Relaxed structures: Fm-3m Pd(100) on I41md NbAs(001)

8 cells of Pd(100) on 5 of NbAs(001), with [010] along [2-10]; the film is strained by −0.9% and −0.9% in the plane and +1.5% along its normal. The learned potential PET-MAD placed the film on the substrate, for up to three pairs of terminations. DFT then relaxed up to 6 Å on each side of the interface, with the rest of the substrate held and the rest of the film rigid, and the same atoms of each slab alone.

The interface (As20Nb20Pd48), relaxed in r2SCAN+rVV10:
88
Lattice="3.4535 6.9071 0 -6.9071 3.4535 0 0 0 35.84" pbc="T T F"
As -1.729 1.72 7.111
As -5.183 5.173 7.111
As -1.729 5.173 7.111
As 1.724 5.173 7.111
As -1.729 8.627 7.111
Nb -3.453 3.447 8.035
Nb 0 3.447 8.035
Nb -3.453 6.901 8.035
Nb 0 6.901 8.035
Nb -3.453 10.354 8.035
As 0.001 1.72 10.034
As -3.453 5.173 10.034
As 0.001 5.173 10.034
As -3.453 8.627 10.034
As 0.001 8.627 10.034
Nb -5.179 3.448 11.007
Nb -1.725 3.448 11.007
Nb -5.179 6.902 11.007
Nb -1.725 6.902 11.007
Nb 1.728 6.902 11.007
As -3.448 3.449 12.963
As -0.002 3.444 12.962
As -3.454 6.899 12.965
As 0.002 6.9 12.957
As -3.45 10.354 12.964
Nb -1.721 1.715 13.932
Nb -5.178 5.172 13.935
Nb -1.727 5.178 13.934
Nb 1.718 5.175 13.915
Nb -1.715 8.625 13.914
As -5.145 3.424 15.899
As -1.719 3.446 15.904
As 1.697 3.463 15.897
As -1.688 6.925 15.905
As 1.694 6.88 15.902
Nb -3.457 8.623 16.848
Nb 0.023 1.649 16.861
Nb -3.417 1.759 16.87
Nb -0.024 5.141 16.867
Nb -3.466 5.24 16.868
Pd 1.344 3.033 18.744
Pd -4.709 3.808 18.759
Pd -1.348 2.154 18.936
Pd -2.023 4.704 18.918
Pd 3.053 6.499 18.98
Pd -2.961 7.271 18.965
Pd 0.535 5.631 19.172
Pd -0.44 8.118 19.179
Pd 0.516 1.298 20.887
Pd -3.876 5.557 20.879
Pd -2.997 3.048 20.973
Pd -0.369 3.806 20.971
Pd 2.231 4.675 20.985
Pd -1.3 6.399 21.041
Pd 1.389 7.353 21.045
Pd -2.14 9.076 20.991
Pd -1.236 2.14 22.972
Pd 1.349 2.976 22.969
Pd -4.711 3.875 22.97
Pd -2.127 4.709 22.973
Pd 0.485 5.57 22.965
Pd 3.081 6.456 22.971
Pd -2.99 7.297 22.972
Pd -0.393 8.184 22.965
Pd 0.477 1.266 24.938
Pd -2.976 2.992 24.938
Pd -0.386 3.856 24.938
Pd 2.204 4.719 24.938
Pd -3.84 5.582 24.938
Pd -1.249 6.446 24.938
Pd 1.341 7.309 24.938
Pd -2.113 9.036 24.938
Pd -1.25 2.127 26.9
Pd 1.34 2.991 26.9
Pd -4.704 3.854 26.9
Pd -2.114 4.718 26.9
Pd 0.476 5.581 26.9
Pd 3.067 6.444 26.9
Pd -2.977 7.308 26.9
Pd -0.387 8.171 26.9
Pd 0.475 1.264 28.849
Pd -2.978 2.991 28.849
Pd -0.388 3.855 28.849
Pd 2.202 4.718 28.849
Pd -3.842 5.581 28.849
Pd -1.251 6.445 28.849
Pd 1.339 7.308 28.849
Pd -2.115 9.035 28.849

The strained slab of Fm-3m Pd(100) alone (Pd48), relaxed in r2SCAN+rVV10:
48
Lattice="3.4535 6.9071 0 -6.9071 3.4535 0 0 0 23.04" pbc="T T F"
Pd -1.245 2.124 6.605
Pd 1.346 2.983 6.606
Pd -4.699 3.848 6.606
Pd -2.109 4.714 6.605
Pd 0.482 5.573 6.604
Pd 3.071 6.441 6.605
Pd -2.973 7.304 6.605
Pd -0.382 8.163 6.606
Pd 0.482 1.258 8.571
Pd -2.972 2.985 8.57
Pd -0.381 3.849 8.571
Pd 2.208 4.713 8.571
Pd -3.835 5.576 8.571
Pd -1.245 6.439 8.571
Pd 1.345 7.302 8.57
Pd -2.109 9.029 8.571
Pd -1.245 2.122 10.54
Pd 1.346 2.985 10.54
Pd -4.698 3.848 10.54
Pd -2.108 4.712 10.54
Pd 0.482 5.575 10.54
Pd 3.072 6.439 10.54
Pd -2.972 7.302 10.54
Pd -0.381 8.165 10.54
Pd 0.482 1.258 12.5
Pd -2.971 2.985 12.5
Pd -0.381 3.848 12.5
Pd 2.209 4.712 12.5
Pd -3.835 5.575 12.5
Pd -1.244 6.438 12.5
Pd 1.346 7.302 12.5
Pd -2.108 9.028 12.5
Pd -1.245 2.12 14.462
Pd 1.345 2.983 14.462
Pd -4.699 3.847 14.462
Pd -2.109 4.71 14.462
Pd 0.481 5.574 14.462
Pd 3.072 6.437 14.462
Pd -2.972 7.3 14.462
Pd -0.382 8.164 14.462
Pd 0.48 1.257 16.411
Pd -2.973 2.984 16.411
Pd -0.383 3.847 16.411
Pd 2.207 4.71 16.411
Pd -3.837 5.574 16.411
Pd -1.246 6.437 16.411
Pd 1.344 7.301 16.411
Pd -2.11 9.027 16.411
